Relaxed structures from a DFT study of an adatom of S on free-standing monolayer 1T-PtS2

They can include metastable forms and reference structures, such as a clean host or a free molecule. Learned potentials proposed many of the starting structures, and made any amorphous part.

A slab (Pt25S51, charge +2, net moment 2 μB), relaxed in rev-vdW-DF2:
76
Lattice="17.756 0 0 -8.878 15.3771 0 0 0 18" pbc="T T F"
S 1.767 1.02 6.81
S 5.326 1.021 6.776
S 8.878 1.021 6.775
S 12.44 1.019 6.807
S 15.981 1.025 6.817
S -0.009 4.098 6.801
S 3.547 4.102 6.776
S 7.102 4.1 6.752
S 10.657 4.102 6.774
S 14.215 4.098 6.799
S -1.775 7.177 6.798
S 1.769 7.18 6.789
S 5.323 7.178 6.774
S 8.881 7.178 6.774
S 12.436 7.18 6.788
S -3.55 10.251 6.798
S -0.002 10.25 6.798
S 3.548 10.261 6.798
S 7.103 10.263 6.806
S 10.656 10.262 6.799
S -5.334 13.32 6.801
S -1.776 13.319 6.79
S 1.783 13.319 6.798
S 5.325 13.325 6.816
S 8.879 13.327 6.818
Pt 3.555 0.008 8.03
Pt 7.102 0 8.027
Pt 10.65 0.008 8.025
Pt 1.785 3.075 8.029
Pt 5.33 3.077 8.009
Pt 8.874 3.077 8.007
Pt 12.42 3.075 8.026
Pt 7.102 6.146 8.007
Pt -3.552 6.154 8.042
Pt 0.001 6.154 8.044
Pt 3.551 6.151 8.027
Pt 10.654 6.151 8.025
Pt -5.324 9.224 8.043
Pt -1.776 9.226 8.043
Pt 1.773 9.224 8.043
Pt 5.332 9.219 8.025
Pt 8.873 9.219 8.026
Pt -3.548 12.301 8.044
Pt -0.003 12.3 8.043
Pt 0.013 0.007 8.081
Pt 14.192 0.006 8.079
Pt -1.776 3.081 8.065
Pt -7.098 12.299 8.065
Pt 3.546 12.298 8.063
Pt 7.101 12.286 8.079
S 0.012 2.062 9.309
S 3.568 2.06 9.279
S 7.103 2.061 9.259
S 10.637 2.06 9.275
S 14.192 2.062 9.307
S -1.776 5.133 9.288
S 1.781 5.118 9.273
S 5.336 5.12 9.259
S 8.869 5.12 9.257
S 12.424 5.118 9.271
S -3.555 8.199 9.289
S 0.003 8.2 9.289
S 3.561 8.201 9.27
S 7.102 8.182 9.275
S 10.644 8.2 9.27
S -5.321 11.272 9.288
S -1.775 11.28 9.289
S 1.769 11.273 9.288
S 5.321 11.26 9.308
S 8.882 11.259 9.307
S -7.086 14.355 9.31
S -3.555 14.36 9.273
S 0.004 14.361 9.271
S 3.534 14.355 9.307
S 7.103 14.352 9.308
S 7.102 14.35 11.248

A slab (Pt64S129, charge +2, net moment 2 μB), relaxed in r2SCAN+rVV10:
193
Lattice="28.1884 0 0 -14.0942 24.4119 0 0 0 18" pbc="T T F"
S 1.765 1.019 6.818
S 5.283 1.017 6.799
S 8.807 1.013 6.786
S 12.333 1.011 6.781
S 15.859 1.013 6.784
S 19.383 1.014 6.79
S 22.914 1.007 6.815
S 26.427 1.011 6.832
S -0.003 4.059 6.819
S 3.522 4.067 6.799
S 7.047 4.068 6.787
S 10.572 4.065 6.782
S 14.099 4.065 6.782
S 17.625 4.066 6.788
S 21.152 4.059 6.798
S 24.679 4.053 6.815
S -1.761 7.109 6.801
S 1.758 7.114 6.794
S 5.281 7.121 6.786
S 8.807 7.123 6.782
S 12.337 7.123 6.781
S 15.866 7.122 6.784
S 19.39 7.117 6.79
S 22.91 7.11 6.795
S -3.524 10.164 6.791
S -0.002 10.164 6.789
S 3.52 10.169 6.782
S 7.042 10.175 6.781
S 10.57 10.178 6.782
S 14.101 10.179 6.784
S 17.626 10.176 6.785
S 21.144 10.168 6.787
S -5.289 13.221 6.789
S -1.764 13.219 6.792
S 1.761 13.219 6.785
S 5.283 13.223 6.78
S 8.807 13.227 6.783
S 12.334 13.23 6.788
S 15.858 13.233 6.79
S 19.378 13.227 6.787
S -7.055 16.278 6.791
S -3.529 16.275 6.792
S -0.002 16.274 6.789
S 3.524 16.274 6.783
S 7.046 16.275 6.782
S 10.57 16.279 6.79
S 14.092 16.289 6.798
S 17.612 16.285 6.796
S -8.818 19.332 6.801
S -5.293 19.328 6.79
S -1.765 19.327 6.786
S 1.761 19.327 6.783
S 5.284 19.326 6.785
S 8.804 19.33 6.792
S 12.329 19.341 6.815
S 15.85 19.346 6.816
S -10.58 22.38 6.82
S -7.054 22.377 6.795
S -3.528 22.375 6.783
S -0.001 22.376 6.78
S 3.524 22.376 6.783
S 7.048 22.371 6.792
S 10.558 22.37 6.81
S 14.089 22.381 6.832
Pt 7.051 0 8.041
Pt 8.812 3.049 8.03
Pt 12.335 3.046 8.026
Pt 15.858 3.048 8.031
Pt 19.38 3.048 8.039
Pt 5.291 3.055 8.042
Pt 3.526 6.106 8.041
Pt 7.047 6.106 8.03
Pt 10.572 6.104 8.022
Pt 14.1 6.103 8.023
Pt 17.623 6.103 8.034
Pt 21.144 6.099 8.042
Pt -1.762 9.149 8.038
Pt 22.901 9.149 8.037
Pt 1.764 9.153 8.035
Pt 5.284 9.157 8.031
Pt 8.806 9.159 8.025
Pt 12.335 9.159 8.023
Pt 15.863 9.158 8.029
Pt 19.382 9.154 8.035
Pt -3.528 12.2 8.034
Pt 0.002 12.2 8.032
Pt 3.526 12.203 8.03
Pt 7.045 12.207 8.03
Pt 10.569 12.21 8.031
Pt 14.097 12.211 8.034
Pt 17.619 12.209 8.035
Pt 21.136 12.203 8.034
Pt -5.293 15.256 8.034
Pt -1.764 15.256 8.033
Pt 1.764 15.254 8.029
Pt 5.285 15.254 8.028
Pt 8.806 15.257 8.034
Pt 12.33 15.26 8.039
Pt 15.854 15.262 8.042
Pt 19.374 15.258 8.037
Pt -7.052 18.311 8.038
Pt -3.528 18.313 8.032
Pt -0.002 18.312 8.029
Pt 3.521 18.308 8.028
Pt 7.041 18.305 8.033
Pt 10.566 18.308 8.038
Pt -5.286 21.363 8.036
Pt -1.764 21.364 8.03
Pt 1.759 21.362 8.029
Pt 5.279 21.357 8.033
Pt -3.522 24.409 8.031
Pt 0 24.409 8.03
Pt 3.522 24.409 8.034
Pt 7.044 24.409 8.038
Pt 0.025 0.015 8.099
Pt 3.536 0.006 8.061
Pt -1.755 3.049 8.08
Pt 22.906 3.041 8.053
Pt 1.773 3.06 8.061
Pt -3.521 6.097 8.05
Pt 0.003 6.103 8.052
Pt -10.575 18.314 8.051
Pt 14.087 18.316 8.053
Pt 12.314 21.345 8.08
Pt -12.332 21.368 8.081
Pt -8.807 21.363 8.052
Pt 8.796 21.353 8.053
Pt 10.548 24.403 8.08
S 0.021 2.047 9.33
S 3.539 2.043 9.305
S 7.053 2.038 9.284
S 10.574 2.035 9.275
S 14.096 2.034 9.275
S 17.618 2.032 9.282
S 21.135 2.028 9.295
S 24.66 2.028 9.324
S -1.758 5.088 9.306
S 1.77 5.092 9.299
S 5.291 5.09 9.284
S 8.812 5.088 9.27
S 12.335 5.086 9.264
S 15.858 5.085 9.273
S 19.379 5.08 9.285
S 22.902 5.073 9.291
S -3.525 8.134 9.287
S 0.003 8.139 9.288
S 3.527 8.139 9.284
S 7.049 8.14 9.275
S 10.572 8.14 9.264
S 14.097 8.139 9.267
S 17.619 8.136 9.279
S 21.14 8.131 9.285
S -5.291 11.184 9.28
S -1.763 11.186 9.278
S 1.765 11.187 9.279
S 5.288 11.189 9.279
S 8.809 11.191 9.275
S 12.333 11.191 9.273
S 15.855 11.19 9.279
S 19.375 11.186 9.283
S -7.054 14.238 9.28
S -3.528 14.238 9.275
S 0.001 14.238 9.273
S 3.526 14.238 9.276
S 7.048 14.241 9.277
S 10.569 14.241 9.282
S 14.089 14.243 9.285
S 17.612 14.242 9.285
S -8.813 17.292 9.287
S -5.289 17.292 9.278
S -1.764 17.294 9.273
S 1.761 17.291 9.272
S 5.283 17.289 9.276
S 8.808 17.293 9.279
S 12.324 17.29 9.296
S 15.845 17.297 9.291
S -10.567 20.345 9.306
S -7.044 20.345 9.289
S -3.524 20.347 9.279
S -0.001 20.347 9.276
S 3.52 20.342 9.276
S 7.035 20.336 9.288
S 10.552 20.332 9.316
S 14.086 20.342 9.324
S -12.311 23.407 9.33
S -8.8 23.399 9.3
S -5.282 23.397 9.284
S -1.76 23.397 9.279
S 1.763 23.395 9.278
S 5.286 23.394 9.279
S 8.791 23.384 9.316
S 12.376 23.419 9.291
S 12.337 23.397 11.22

A slab (Pt25S51, charge +1, net moment 1 μB), relaxed in rev-vdW-DF2:
76
Lattice="17.756 0 0 -8.878 15.3771 0 0 0 18" pbc="T T F"
S 1.781 1.026 6.802
S 5.326 1.025 6.789
S 8.879 1.025 6.789
S 12.422 1.027 6.802
S 15.98 1.017 6.819
S -0.008 4.094 6.815
S 3.547 4.102 6.793
S 7.102 4.104 6.779
S 10.657 4.101 6.792
S 14.212 4.094 6.816
S -1.775 7.172 6.813
S 1.769 7.175 6.804
S 5.321 7.179 6.792
S 8.883 7.179 6.791
S 12.435 7.175 6.804
S -3.549 10.247 6.81
S -0.002 10.247 6.811
S 3.545 10.261 6.802
S 7.102 10.262 6.809
S 10.66 10.26 6.801
S -5.327 13.322 6.805
S -1.775 13.321 6.802
S 1.777 13.322 6.807
S 5.321 13.318 6.812
S 8.886 13.316 6.811
Pt 3.559 0.003 8.041
Pt 7.102 0.002 8.038
Pt 10.645 0.004 8.043
Pt 1.784 3.076 8.046
Pt 5.33 3.078 8.03
Pt 8.874 3.078 8.031
Pt 12.42 3.077 8.047
Pt 10.655 6.15 8.041
Pt 3.55 6.15 8.042
Pt 7.102 6.152 8.028
Pt 5.33 9.229 8.034
Pt 8.875 9.229 8.033
Pt 15.98 3.071 8.073
Pt -3.552 6.149 8.056
Pt 0 6.149 8.056
Pt -5.326 9.225 8.051
Pt -1.775 9.223 8.056
Pt 1.775 9.225 8.052
Pt -7.093 12.3 8.061
Pt -3.548 12.3 8.051
Pt -0.003 12.3 8.051
Pt 3.543 12.301 8.063
Pt 7.104 12.287 8.069
Pt -8.853 15.372 8.072
Pt 5.301 15.375 8.073
S 0.017 2.048 9.306
S 14.187 2.05 9.307
S 3.565 2.054 9.288
S 7.102 2.057 9.277
S 10.639 2.055 9.289
S -1.776 5.124 9.303
S 1.782 5.121 9.294
S 5.333 5.125 9.278
S 8.872 5.125 9.278
S 12.422 5.122 9.295
S -3.555 8.198 9.299
S 0.004 8.198 9.299
S 3.564 8.205 9.281
S 7.103 8.197 9.284
S 10.641 8.205 9.28
S -5.322 11.274 9.3
S -1.776 11.277 9.297
S 1.771 11.274 9.3
S 5.323 11.27 9.311
S 8.884 11.27 9.311
S -7.083 14.352 9.311
S -3.55 14.358 9.283
S -0.003 14.358 9.285
S 3.532 14.354 9.311
S 7.098 14.401 9.278
S 7.101 14.39 11.221

A slab (Pt64S129, charge +1, net moment 1 μB), relaxed in r2SCAN+rVV10:
193
Lattice="28.1884 0 0 -14.0942 24.4119 0 0 0 18" pbc="T T F"
S 1.763 1.015 6.824
S 5.286 1.015 6.804
S 8.809 1.014 6.794
S 12.332 1.013 6.792
S 15.856 1.014 6.795
S 19.379 1.015 6.805
S 22.9 1.016 6.825
S 26.426 1.01 6.842
S -0.01 4.059 6.838
S 3.516 4.065 6.811
S 7.044 4.069 6.792
S 10.569 4.068 6.783
S 14.095 4.068 6.783
S 17.62 4.069 6.792
S 21.148 4.066 6.811
S 24.673 4.059 6.838
S -1.762 7.115 6.835
S 1.754 7.117 6.823
S 5.278 7.121 6.802
S 8.805 7.124 6.786
S 12.332 7.124 6.779
S 15.86 7.123 6.785
S 19.386 7.121 6.802
S 22.911 7.117 6.823
S -3.52 10.169 6.829
S -0.003 10.169 6.829
S 3.516 10.172 6.816
S 7.04 10.176 6.799
S 10.567 10.177 6.787
S 14.097 10.177 6.787
S 17.624 10.176 6.798
S 21.149 10.172 6.815
S -5.281 13.222 6.824
S -1.762 13.221 6.83
S 1.758 13.222 6.825
S 5.28 13.226 6.813
S 8.804 13.23 6.801
S 12.332 13.231 6.795
S 15.86 13.23 6.799
S 19.385 13.225 6.811
S -7.043 16.273 6.82
S -3.522 16.271 6.826
S -0.001 16.271 6.827
S 3.52 16.273 6.822
S 7.043 16.28 6.812
S 10.569 16.285 6.803
S 14.096 16.284 6.802
S 17.622 16.279 6.81
S -8.805 19.324 6.817
S -5.283 19.321 6.818
S -1.761 19.32 6.819
S 1.76 19.321 6.82
S 5.283 19.325 6.82
S 8.804 19.338 6.817
S 12.333 19.342 6.822
S 15.861 19.337 6.814
S -10.569 22.374 6.818
S -7.046 22.373 6.809
S -3.523 22.372 6.806
S 0 22.372 6.807
S 3.523 22.373 6.81
S 7.046 22.374 6.821
S 10.565 22.372 6.828
S 14.102 22.371 6.826
Pt 7.053 0 8.048
Pt 10.572 0.001 8.043
Pt 14.092 0.001 8.043
Pt 17.612 0.001 8.049
Pt 5.291 3.053 8.047
Pt 8.812 3.053 8.034
Pt 12.332 3.053 8.03
Pt 15.853 3.054 8.035
Pt 19.373 3.053 8.047
Pt 7.049 6.105 8.038
Pt 10.571 6.106 8.026
Pt 14.093 6.106 8.026
Pt 17.615 6.106 8.038
Pt 8.808 9.156 8.035
Pt 12.332 9.157 8.028
Pt 15.856 9.156 8.034
Pt 7.047 12.206 8.05
Pt 10.57 12.207 8.039
Pt 14.095 12.207 8.038
Pt 17.618 12.206 8.049
Pt 12.333 15.259 8.044
Pt 3.536 0.001 8.058
Pt 21.128 0.002 8.06
Pt 24.639 -0.001 8.097
Pt 26.426 3.046 8.098
Pt 1.768 3.05 8.071
Pt 22.895 3.052 8.072
Pt 0.001 6.1 8.079
Pt 3.526 6.103 8.058
Pt 21.139 6.103 8.058
Pt 24.663 6.1 8.079
Pt -5.285 9.153 8.068
Pt -1.762 9.152 8.077
Pt 1.762 9.153 8.069
Pt 5.285 9.155 8.052
Pt 19.38 9.155 8.051
Pt -7.047 12.205 8.063
Pt -3.523 12.204 8.074
Pt 0 12.204 8.075
Pt 3.523 12.205 8.064
Pt -8.808 15.257 8.06
Pt -5.284 15.255 8.07
Pt -1.762 15.255 8.075
Pt 1.761 15.255 8.071
Pt 5.285 15.257 8.062
Pt 8.809 15.259 8.052
Pt 15.857 15.259 8.05
Pt -10.567 18.309 8.061
Pt -7.044 18.307 8.065
Pt -3.522 18.307 8.068
Pt -0.001 18.307 8.069
Pt 3.521 18.307 8.067
Pt 7.044 18.31 8.063
Pt 10.573 18.315 8.053
Pt 14.093 18.314 8.051
Pt 12.334 21.344 8.084
Pt -12.321 21.36 8.075
Pt -8.801 21.359 8.061
Pt -5.282 21.359 8.058
Pt -1.762 21.36 8.057
Pt 1.758 21.359 8.059
Pt 5.278 21.36 8.064
Pt 8.799 21.362 8.078
Pt -14.068 24.409 8.095
S 0.016 2.03 9.335
S 3.539 2.035 9.308
S 7.055 2.039 9.289
S 10.573 2.04 9.281
S 14.092 2.04 9.281
S 17.609 2.039 9.289
S 21.125 2.036 9.309
S 24.647 2.032 9.335
S -1.762 5.082 9.328
S 1.771 5.079 9.313
S 5.295 5.084 9.293
S 8.814 5.089 9.278
S 12.332 5.09 9.272
S 15.85 5.089 9.278
S 19.37 5.085 9.293
S 22.893 5.081 9.314
S -3.528 8.134 9.321
S 0.004 8.133 9.321
S 3.531 8.133 9.305
S 7.053 8.136 9.288
S 10.573 8.138 9.275
S 14.091 8.138 9.274
S 17.612 8.137 9.287
S 21.134 8.134 9.304
S -5.29 11.186 9.315
S -1.762 11.186 9.322
S 1.767 11.185 9.315
S 5.292 11.186 9.301
S 8.814 11.187 9.287
S 12.332 11.187 9.28
S 15.851 11.187 9.286
S 19.373 11.186 9.3
S -7.052 14.238 9.311
S -3.525 14.239 9.32
S 0.002 14.239 9.32
S 3.529 14.238 9.312
S 7.054 14.24 9.299
S 10.575 14.239 9.29
S 14.091 14.239 9.289
S 17.611 14.24 9.297
S -8.812 17.291 9.308
S -5.286 17.292 9.315
S -1.762 17.293 9.317
S 1.763 17.292 9.316
S 5.289 17.292 9.31
S 8.819 17.296 9.296
S 12.333 17.291 9.301
S 15.847 17.296 9.294
S -10.563 20.342 9.313
S -7.044 20.345 9.308
S -3.523 20.347 9.307
S -0.001 20.347 9.308
S 3.52 20.346 9.31
S 7.04 20.343 9.315
S 10.567 20.341 9.328
S 14.101 20.34 9.327
S -12.311 23.395 9.33
S -8.801 23.399 9.302
S -5.282 23.4 9.294
S -1.762 23.401 9.293
S 1.758 23.4 9.295
S 5.277 23.399 9.304
S 8.787 23.397 9.332
S 12.33 23.442 9.291
S 12.333 23.408 11.221

A slab (Pt25S51), relaxed in rev-vdW-DF2:
76
Lattice="17.756 0 0 -8.878 15.3771 0 0 0 18" pbc="T T F"
S 12.412 1.039 7.121
S 8.858 1.052 7.145
S 10.608 4.127 7.144
S 14.184 4.108 7.12
S 12.396 7.18 7.144
S 7.046 4.112 7.243
S -1.756 7.165 7.17
S 1.794 7.159 7.245
S 8.84 7.219 7.242
S 0.025 10.237 7.193
S 3.575 10.245 7.245
S -3.542 10.254 7.199
S -1.773 13.318 7.2
S 1.794 13.316 7.171
S 5.263 1.038 7.287
S 16.01 1.008 7.251
S 0.041 4.071 7.283
S 3.512 4.054 7.342
S 5.318 7.181 7.273
S 7.123 10.309 7.341
S 10.611 10.3 7.285
S 5.373 13.307 7.284
S -5.308 13.316 7.371
S 1.718 0.917 7.602
S 8.942 13.431 7.602
Pt 7.124 0.003 8.435
Pt 10.644 0.012 8.384
Pt 14.154 0.019 8.446
Pt 8.863 3.087 8.423
Pt 12.399 3.093 8.368
Pt 15.938 3.11 8.445
Pt 10.636 6.158 8.422
Pt 14.19 6.153 8.383
Pt -1.76 9.211 8.427
Pt 12.437 9.206 8.434
Pt 0.021 12.296 8.428
Pt 5.315 3.07 8.549
Pt -0.002 6.15 8.471
Pt 3.547 6.146 8.524
Pt 7.091 6.158 8.503
Pt 1.784 9.221 8.469
Pt 5.329 9.233 8.524
Pt 8.877 9.239 8.548
Pt -3.495 12.269 8.507
Pt 3.551 12.304 8.471
Pt 1.754 3.066 8.644
Pt 7.1 12.326 8.644
Pt -7.025 12.263 8.684
Pt -5.255 15.328 8.685
Pt 17.591 0.095 8.841
S 10.648 2.058 9.628
S 14.138 2.089 9.647
S 12.42 5.127 9.627
S -3.544 8.175 9.65
S 7.138 2.036 9.712
S 8.888 5.12 9.698
S -1.826 5.156 9.671
S -0.006 8.202 9.695
S 3.544 8.206 9.743
S 10.684 8.177 9.711
S -1.712 11.24 9.698
S 1.771 11.281 9.696
S 0.026 14.358 9.651
S 3.5 14.38 9.672
S 5.331 5.13 9.775
S 1.755 5.169 9.78
S 7.101 8.195 9.775
S -5.209 11.154 9.781
S 5.279 11.273 9.781
S -3.386 14.31 9.782
S 3.58 2.049 9.884
S -0.145 2.236 9.884
S 8.893 11.252 9.884
S 6.87 14.385 9.884
S -6.407 13.949 10.233
S -8.047 14.9 10.88

A slab (Pt64S129), relaxed in r2SCAN+rVV10:
193
Lattice="28.1884 0 0 -14.0942 24.4119 0 0 0 18" pbc="T T F"
S 15.851 1.022 7.045
S 17.6 4.079 7.034
S 19.361 7.13 7.034
S 21.135 10.173 7.045
S 12.319 1.031 7.079
S 19.382 1.013 7.065
S 22.909 1.015 7.145
S 14.067 4.086 7.072
S 21.135 4.072 7.055
S 24.67 4.064 7.145
S 12.293 7.137 7.142
S 15.823 7.139 7.069
S 22.908 7.12 7.065
S -3.505 10.16 7.082
S 14.06 10.197 7.142
S 17.589 10.187 7.073
S -5.281 13.217 7.059
S -1.74 13.209 7.09
S 1.785 13.207 7.147
S 19.36 13.227 7.08
S -7.053 16.275 7.099
S -3.511 16.267 7.074
S 0.023 16.261 7.094
S 3.549 16.263 7.147
S -5.282 19.324 7.119
S -1.749 19.319 7.074
S 1.785 19.314 7.09
S -3.527 22.382 7.098
S 0.008 22.377 7.058
S 3.543 22.368 7.082
S 8.785 1.039 7.168
S 10.531 4.082 7.157
S -1.729 7.099 7.171
S 8.77 7.116 7.223
S 0.026 10.15 7.159
S 3.533 10.15 7.217
S 7.037 10.164 7.228
S 10.546 10.186 7.202
S 5.3 13.215 7.198
S 8.811 13.236 7.229
S 12.317 13.26 7.225
S 15.824 13.251 7.159
S 7.071 16.277 7.217
S 17.587 16.284 7.169
S -8.814 19.339 7.223
S 5.317 19.314 7.159
S -7.061 22.375 7.222
S 7.082 22.36 7.171
S 26.466 0.995 7.342
S 6.988 4.053 7.286
S 1.776 7.085 7.274
S 5.263 7.089 7.282
S 10.587 16.31 7.284
S 14.078 16.334 7.288
S 8.846 19.331 7.274
S 5.215 1.02 7.362
S 0.045 4.028 7.358
S 3.479 4.004 7.416
S 12.367 19.397 7.417
S 15.818 19.385 7.363
S 10.628 22.359 7.358
S -10.557 22.37 7.458
S 1.704 0.904 7.709
S 14.163 22.485 7.709
Pt 14.098 0.004 8.302
Pt 17.61 0.006 8.305
Pt 12.33 3.057 8.345
Pt 15.846 3.06 8.292
Pt 19.359 3.063 8.291
Pt 14.083 6.11 8.339
Pt 17.602 6.112 8.287
Pt 21.121 6.115 8.291
Pt 15.844 9.161 8.339
Pt 19.368 9.159 8.292
Pt 22.894 9.158 8.305
Pt -3.521 12.201 8.318
Pt 17.612 12.205 8.346
Pt 21.14 12.201 8.303
Pt -5.274 15.244 8.318
Pt -1.751 15.249 8.328
Pt -3.503 18.297 8.332
Pt 0.012 18.304 8.328
Pt -1.745 21.357 8.318
Pt 1.767 21.361 8.318
Pt 10.587 0.002 8.355
Pt 21.117 0.011 8.368
Pt 22.868 3.072 8.358
Pt 10.562 6.105 8.423
Pt 24.643 6.118 8.369
Pt -1.766 9.157 8.379
Pt 12.323 9.16 8.41
Pt 0.004 12.203 8.375
Pt 3.526 12.203 8.432
Pt 14.088 12.213 8.424
Pt -8.803 15.243 8.356
Pt 1.769 15.253 8.373
Pt 5.289 15.257 8.432
Pt -7.018 18.285 8.388
Pt 3.528 18.307 8.375
Pt -5.25 21.347 8.388
Pt 5.281 21.363 8.379
Pt 24.606 0.021 8.514
Pt 8.81 3.051 8.451
Pt 26.379 3.092 8.514
Pt -0.01 6.11 8.51
Pt 7.038 6.096 8.515
Pt 5.282 9.15 8.488
Pt 1.76 9.153 8.461
Pt 8.802 9.154 8.465
Pt 7.047 12.206 8.464
Pt 10.568 12.212 8.466
Pt 8.811 15.263 8.489
Pt 12.334 15.269 8.517
Pt 15.857 15.257 8.453
Pt -10.549 18.281 8.478
Pt 7.047 18.311 8.461
Pt 8.797 21.366 8.51
Pt -7.012 24.407 8.477
Pt 5.279 3.038 8.615
Pt 3.514 6.095 8.566
Pt 10.573 18.321 8.567
Pt 14.103 18.321 8.616
Pt -8.74 21.321 8.554
Pt 1.737 3.044 8.733
Pt 12.326 21.386 8.733
Pt -12.245 21.318 8.779
Pt -10.491 24.358 8.778
Pt 28.02 0.097 8.949
S 17.602 2.046 9.537
S 15.859 5.086 9.548
S 19.358 5.098 9.53
S 17.619 8.134 9.548
S 21.123 8.145 9.537
S 10.609 2.022 9.625
S 14.107 2.033 9.554
S 21.089 2.063 9.579
S 12.352 5.078 9.614
S 22.852 5.117 9.579
S 14.107 8.13 9.609
S -3.56 8.161 9.594
S -5.293 11.189 9.551
S -1.781 11.201 9.6
S 15.873 11.175 9.615
S 19.387 11.178 9.555
S -7.028 14.218 9.567
S -3.519 14.231 9.564
S -0.008 14.245 9.602
S 17.648 14.213 9.626
S -8.757 17.238 9.645
S -5.244 17.258 9.588
S -1.746 17.283 9.572
S 1.754 17.296 9.602
S -3.474 20.324 9.588
S 0.01 20.344 9.563
S 3.503 20.354 9.6
S -5.213 23.377 9.644
S -1.733 23.389 9.566
S 1.758 23.402 9.55
S 5.247 23.415 9.594
S 24.565 2.092 9.696
S -1.839 5.147 9.708
S 8.835 5.078 9.713
S 7.054 8.144 9.737
S 10.584 8.132 9.681
S -0.035 8.176 9.693
S 3.514 8.165 9.749
S 1.745 11.208 9.667
S 5.278 11.199 9.707
S 8.81 11.188 9.712
S 12.343 11.179 9.682
S 3.509 14.249 9.656
S 7.034 14.242 9.707
S 10.567 14.231 9.739
S 14.114 14.221 9.715
S 5.26 17.297 9.667
S 8.78 17.287 9.75
S -6.94 20.281 9.689
S 6.996 20.355 9.693
S 8.717 23.431 9.707
S 7.11 2.012 9.76
S 5.299 5.101 9.819
S 1.732 5.152 9.842
S 15.907 17.249 9.761
S 12.326 17.273 9.821
S -10.427 20.2 9.841
S 10.498 20.336 9.843
S -8.613 23.342 9.841
S 3.563 2.038 9.971
S -0.162 2.235 9.971
S 14.111 20.308 9.971
S 12.078 23.435 9.971
S -11.637 22.994 10.32
S -13.261 23.93 10.966

A slab (Pt25S51, charge -1, net moment 1 μB), relaxed in rev-vdW-DF2:
76
Lattice="17.756 0 0 -8.878 15.3771 0 0 0 18" pbc="T T F"
S 5.343 1.028 6.783
S 8.862 1.028 6.784
S 15.981 1.021 6.845
S 1.831 1.057 6.762
S 12.374 1.057 6.762
S -0.005 4.098 6.812
S 3.562 4.113 6.783
S 7.103 4.1 6.783
S 10.643 4.113 6.783
S 14.21 4.098 6.812
S -1.775 7.176 6.803
S 1.775 7.177 6.802
S 5.322 7.161 6.783
S 8.883 7.161 6.783
S 12.43 7.177 6.802
S 7.103 10.187 6.761
S -3.551 10.252 6.804
S 0 10.252 6.804
S 3.551 10.257 6.813
S 10.654 10.257 6.812
S -5.331 13.324 6.812
S -1.775 13.325 6.802
S 1.78 13.324 6.813
S 5.331 13.329 6.846
S 8.874 13.329 6.845
Pt 3.558 0.004 8.041
Pt 7.102 0 8.042
Pt 10.647 0.004 8.042
Pt 1.782 3.08 8.041
Pt 5.327 3.075 8.031
Pt 8.878 3.076 8.031
Pt 12.423 3.079 8.042
Pt 3.551 6.151 8.042
Pt 7.102 6.15 8.031
Pt 10.653 6.151 8.042
Pt -1.776 9.226 8.048
Pt 5.327 9.218 8.041
Pt 8.878 9.218 8.041
Pt 0.041 0.024 8.068
Pt 14.165 0.024 8.069
Pt -1.775 3.077 8.071
Pt -3.551 6.151 8.05
Pt 0 6.151 8.05
Pt -5.327 9.226 8.05
Pt 1.776 9.226 8.05
Pt -7.101 12.301 8.071
Pt -3.551 12.301 8.05
Pt 0 12.301 8.051
Pt 3.55 12.301 8.071
Pt 7.103 12.254 8.068
S 0.017 2.065 9.31
S 3.558 2.054 9.28
S 7.102 2.051 9.278
S 10.647 2.054 9.28
S 14.188 2.064 9.31
S -1.775 5.137 9.303
S 1.778 5.132 9.295
S 5.328 5.125 9.278
S 8.877 5.125 9.278
S 12.427 5.131 9.295
S -3.55 8.202 9.295
S -0.002 8.202 9.295
S 3.547 8.196 9.295
S 7.102 8.194 9.28
S 10.658 8.196 9.295
S -5.317 11.271 9.302
S -1.776 11.275 9.295
S 1.766 11.271 9.303
S 5.323 11.254 9.31
S 8.882 11.254 9.31
S -7.081 14.36 9.31
S -3.545 14.351 9.295
S -0.006 14.351 9.295
S 3.531 14.36 9.31
S 7.103 14.352 9.284
S 7.101 14.356 11.239
